Relaxed structures from a DFT study of an interstitial O2 molecule in amorphous In-Ga-Zn oxide (In:Ga:Zn = 2:1:2)

They can include metastable forms and reference structures, such as a clean host or a free molecule. Learned potentials proposed many of the starting structures, and made any amorphous part.

A periodic cell (Ga14In28O93Zn28, charge -2), relaxed in r2SCAN:
163
Lattice="12.7228 0 0 0 12.7228 0 0 0 12.7228" pbc="T T T"
Zn 8.78 0.735 0.003
O 10.415 4.585 0.23
O 4.813 9.085 0.202
Zn 0.924 6.71 0.334
Ga 4.655 11.051 0.293
O 5.255 0.643 0.491
In 8.281 3.722 0.453
Ga 1.77 12.454 0.474
O 12.503 2.487 0.608
O 3.298 3.606 0.642
O 7.642 9.057 0.571
Ga 1.609 2.698 0.679
In 8.409 7.016 0.656
O 6.201 3.808 0.792
Zn 1.331 9.582 0.763
O 2.895 11.062 0.793
O 7.962 11.925 0.861
O 10.46 10.309 1.086
Ga 11.236 12.016 1.065
O 12.48 8.105 1.159
O 11.114 5.29 1.352
O 6.148 6.787 1.445
O 0.3 11.824 1.445
In 4.843 2.476 1.48
Ga 8.653 10.366 1.451
O 2.178 1.157 1.597
O 8.159 1.871 1.637
O 2.489 6.785 1.626
O 8.25 5.272 1.864
Zn 11.942 3.637 2.048
Zn 3.074 5.013 2.017
In 5.887 8.782 2.034
O 5.412 10.973 2.043
In 6.572 0.116 2.151
O 1.334 3.943 2.347
O 9.634 7.674 2.378
O 10.49 12.693 2.608
Ga 11.468 7.963 2.68
O 1.8 9.504 2.749
Zn 0.619 0.421 2.836
Zn 3.616 10.661 2.988
Ga 2.625 7.881 3.1
O 5.142 1.489 3.29
In 9.359 1.615 3.315
In 9.776 5.537 3.254
In 6.406 5.777 3.329
O 8.602 10.29 3.286
O 10.457 3.508 3.367
O 4.407 4.855 3.377
O 4.251 8.697 3.457
O 11.683 6.41 3.645
O 6.855 7.963 3.743
O 12.699 1.946 3.766
Zn 10.735 11.14 3.812
O 11.7 9.358 3.89
O 7.606 0.417 3.99
Ga 1.292 3.199 4.024
Zn 8.709 8.429 3.976
Zn 0.868 10.367 4.196
O 12.635 12.001 4.277
O 3.101 11.805 4.415
Zn 3.579 0.993 4.518
O 8.088 5.416 4.513
O 2.112 7.013 4.676
Zn 6.294 1.636 5.018
Zn 3.553 5.524 5.024
Zn 0.223 6.149 5.025
In 7.883 11.335 5.03
O 5.981 10.563 5.142
O 2.504 2.485 5.175
O 0.341 4.251 5.246
O 10.104 1.606 5.277
Zn 11.135 3.523 5.258
O 5.322 6.297 5.436
In 5.585 8.458 5.361
In 12.029 0.849 5.471
O 9.527 7.848 5.578
O 9.888 10.875 5.576
O 7.405 2.791 6.014
In 11.264 8.926 5.959
O 4.88 0.735 6.079
Zn 8.338 4.465 6.149
O 0.789 9.94 6.117
In 4.291 11.297 6.181
O 12.603 7.338 6.521
In 1.917 8.231 6.506
O 10.211 4.519 6.587
O 3.858 9.063 6.557
Zn 8.766 1.675 6.75
O 2.73 5.146 6.792
O 8.062 12.508 6.883
In 1.42 3.457 7.036
Zn 8.378 7.322 6.956
O 12.345 2.278 7.074
O 11.793 12.388 7.135
In 5.646 5.289 7.219
O 6.729 8.458 7.195
In 0.94 11.488 7.608
In 9.928 11.461 7.639
O 2.904 12.093 7.554
O 7.64 5.656 7.662
In 4.159 1.445 7.945
O 5.011 3.477 7.907
O 10.733 9.555 7.857
O 5.371 10.974 8.129
O 9.889 1.927 8.344
Ga 6.855 12.058 8.256
In 10.829 3.875 8.434
O 0.102 4.747 8.385
Zn 12.63 6.682 8.381
Ga 2.947 5.942 8.478
O 4.634 6.604 8.47
O 1.821 7.434 8.48
Ga 11.695 1.134 8.579
O 2.368 2.351 8.563
In 4.932 8.706 8.56
O 6.126 0.915 8.873
Zn 7.729 9.08 8.886
O 9.06 7.628 8.982
O 8.195 10.939 8.96
O 0.593 0.362 9.147
Zn 6.331 3.002 9.191
O 0.472 10.351 9.223
Ga 10.571 8.657 9.434
Zn 3.765 11.351 9.393
O 8.033 3.658 9.507
O 10.68 12.399 9.479
O 3.365 9.534 9.699
In 8.311 5.726 9.78
O 2.517 4.959 9.914
O 12.084 7.729 9.939
O 3.699 0.447 10.021
O 11.883 2.597 10.037
O 10.374 5.233 9.967
Ga 1.972 1.186 10.132
Zn 8.831 1.993 10.069
O 6.394 8.458 10.088
In 1.406 8.829 10.204
In 0.681 4.085 10.329
Zn 9.181 11.639 10.588
In 12.344 11.687 10.649
O 10.198 9.936 10.757
O 7.93 0.403 10.906
O 5.339 2.724 10.879
In 5.715 0.641 11.076
In 3.782 3.981 11.236
O 1.93 2.694 11.388
O 5.495 11.26 11.413
O 1.259 0.073 11.533
Ga 11.026 5.77 11.599
Zn 6.349 9.428 11.658
O 0.119 5.487 11.79
O 7.74 5.652 11.818
O 4.343 5.896 11.807
Zn 11.315 2.077 11.889
O 9.392 2.447 11.908
O 0.195 10.106 11.928
O 10.104 7.282 12.097
O 1.943 8.117 12.079
O 10.875 0.045 12.171
Zn 3.739 7.562 12.401
In 11.221 8.994 12.355
Zn 5.942 5.532 12.682

A periodic cell (Ga14In28O93Zn28, charge -2), relaxed in HSE06:
163
Lattice="12.7228 0 0 0 12.7228 0 0 0 12.7228" pbc="T T T"
Zn 8.753 0.748 0.014
O 10.432 4.627 0.207
O 4.806 9.05 0.212
Zn 0.899 6.724 0.332
Ga 4.614 10.983 0.296
O 5.3 0.698 0.504
In 8.315 3.725 0.454
Ga 1.736 12.439 0.463
O 12.515 2.503 0.597
In 8.432 7.026 0.644
O 7.633 9.056 0.591
Ga 1.621 2.675 0.69
O 3.314 3.57 0.67
O 6.242 3.812 0.717
Zn 1.311 9.582 0.761
O 2.86 11.046 0.758
O 7.958 11.933 0.896
O 10.434 10.309 1.081
Ga 11.212 12.009 1.055
O 12.464 8.124 1.163
O 11.116 5.277 1.322
O 0.271 11.809 1.432
In 4.918 2.513 1.475
O 6.171 6.785 1.469
Ga 8.636 10.369 1.469
O 2.135 1.122 1.597
O 8.179 1.896 1.648
O 2.463 6.778 1.636
O 8.276 5.28 1.825
Zn 11.956 3.643 2.041
Zn 3.074 5.006 2.019
In 5.88 8.766 2.041
O 5.384 10.96 2.035
In 6.544 0.1 2.154
O 1.342 3.923 2.357
O 9.63 7.668 2.377
O 10.491 12.69 2.605
Ga 11.457 7.954 2.682
Zn 0.586 0.408 2.827
O 1.802 9.502 2.764
Zn 3.616 10.642 3.024
Ga 2.621 7.876 3.102
In 9.779 5.518 3.221
O 5.158 1.521 3.283
In 9.361 1.604 3.311
O 8.599 10.286 3.3
O 10.464 3.503 3.356
O 4.422 4.899 3.376
In 6.402 5.812 3.354
O 4.249 8.685 3.454
O 11.668 6.402 3.64
O 12.703 1.931 3.79
O 6.836 7.977 3.764
Zn 10.719 11.135 3.82
O 11.681 9.339 3.906
O 7.598 0.402 3.973
Ga 1.288 3.186 4.032
Zn 8.702 8.416 3.975
Zn 0.823 10.338 4.199
O 12.623 11.99 4.278
O 3.146 11.82 4.428
Zn 3.605 1.01 4.524
O 8.096 5.416 4.476
O 2.113 7.021 4.683
Zn 6.307 1.64 5.02
Zn 3.566 5.541 5.041
Zn 0.219 6.146 5.017
In 7.88 11.344 5.034
O 2.509 2.492 5.174
Zn 11.146 3.51 5.246
O 0.35 4.249 5.247
O 5.992 10.562 5.168
O 10.118 1.59 5.258
In 5.582 8.467 5.383
In 12.029 0.833 5.473
O 5.334 6.303 5.465
O 9.508 7.862 5.593
O 9.871 10.882 5.584
O 7.447 2.789 5.981
In 11.248 8.908 5.967
O 4.888 0.746 6.098
Zn 8.347 4.479 6.127
O 0.793 9.931 6.124
In 4.3 11.309 6.187
O 12.602 7.343 6.509
In 1.917 8.234 6.506
O 10.219 4.489 6.587
O 3.856 9.059 6.559
Zn 8.791 1.676 6.745
O 2.735 5.132 6.802
O 8.067 12.512 6.885
In 1.433 3.444 7.031
Zn 8.367 7.34 6.981
O 12.362 2.264 7.066
O 11.8 12.383 7.133
In 5.652 5.31 7.247
O 6.709 8.454 7.214
O 2.893 12.067 7.544
In 0.935 11.478 7.606
In 9.932 11.458 7.637
O 7.646 5.651 7.659
O 5.046 3.48 7.883
O 10.733 9.558 7.851
In 4.184 1.461 7.957
O 5.376 10.981 8.121
Ga 6.857 12.064 8.253
O 9.905 1.939 8.354
In 10.861 3.869 8.422
O 0.122 4.735 8.388
Zn 12.636 6.672 8.364
O 2.386 2.338 8.545
Ga 2.941 5.929 8.481
O 4.623 6.604 8.484
O 1.823 7.427 8.467
Ga 11.707 1.134 8.576
In 4.918 8.704 8.565
O 6.122 0.906 8.89
Zn 7.713 9.094 8.902
O 9.049 7.639 8.99
O 8.201 10.953 8.951
O 0.601 0.363 9.14
Zn 6.312 3.004 9.222
O 0.486 10.358 9.228
Ga 10.566 8.662 9.43
Zn 3.747 11.348 9.351
O 8.006 3.669 9.548
O 10.698 12.393 9.467
O 3.352 9.528 9.687
In 8.328 5.72 9.767
O 2.531 4.942 9.918
O 10.38 5.234 9.938
O 12.081 7.732 9.908
O 3.694 0.432 10.018
O 11.904 2.603 10.033
Ga 1.98 1.186 10.125
Zn 8.832 2.011 10.082
O 6.365 8.496 10.09
In 1.399 8.823 10.189
In 0.694 4.085 10.335
Zn 9.194 11.661 10.577
In 12.355 11.691 10.637
O 10.183 9.93 10.751
O 7.923 0.413 10.919
O 5.284 2.698 10.867
In 5.702 0.633 11.092
In 3.773 3.975 11.267
O 1.938 2.695 11.39
O 1.239 0.088 11.527
O 5.492 11.266 11.462
Ga 11.035 5.792 11.56
Zn 6.352 9.434 11.676
O 0.121 5.504 11.76
O 7.753 5.72 11.788
Zn 11.323 2.065 11.884
O 9.403 2.453 11.919
O 4.329 5.87 11.858
O 0.174 10.112 11.918
O 10.129 7.299 12.095
O 1.924 8.12 12.063
O 10.861 0.038 12.165
Zn 3.708 7.545 12.4
In 11.208 9.018 12.355
Zn 5.977 5.563 12.671
